Relaxed crystal structures

PtGa2Br8 (C2/m), relaxed in r2SCAN+rVV10:
{"group": "C2/m", "cell": {"a": 12.582, "b": 7.623, "c": 7.173, "beta": 94.67}, "sites": [["Pt", "2a", 0, 0, 0], ["Ga", "4i", 0.2157, 0, 0.3322], ["Br", "4i", 0.1625, 0, 0.6301], ["Br", "4i", 0.3941, 0, 0.3048], ["Br", "8j", 0.1198, 0.2234, 0.1432]]}

PdPtBr8 (I-4), relaxed in r2SCAN+rVV10:
{"group": "I-4", "cell": {"a": 6.256, "c": 28.667}, "sites": [["Pt", "4e", 0, 0, 0.8436], ["Pd", "4f", 0, 0.5, 0.9084], ["Br", "8g", 0.227, 0.6764, 0.8443], ["Br", "8g", 0.776, 0.8269, 0.9071], ["Br", "8g", 0.2313, 0.152, 0.7835], ["Br", "8g", 0.7641, 0.3543, 0.9687]]}

PtBr4 (I-43m), relaxed in r2SCAN+rVV10:
{"group": "I-43m", "cell": {"a": 10.341}, "sites": [["Pt", "8c", 0.1292, 0.1292, 0.1292], ["Br", "8c", 0.379, 0.379, 0.379], ["Br", "24g", 0.1295, 0.1295, 0.363]]}
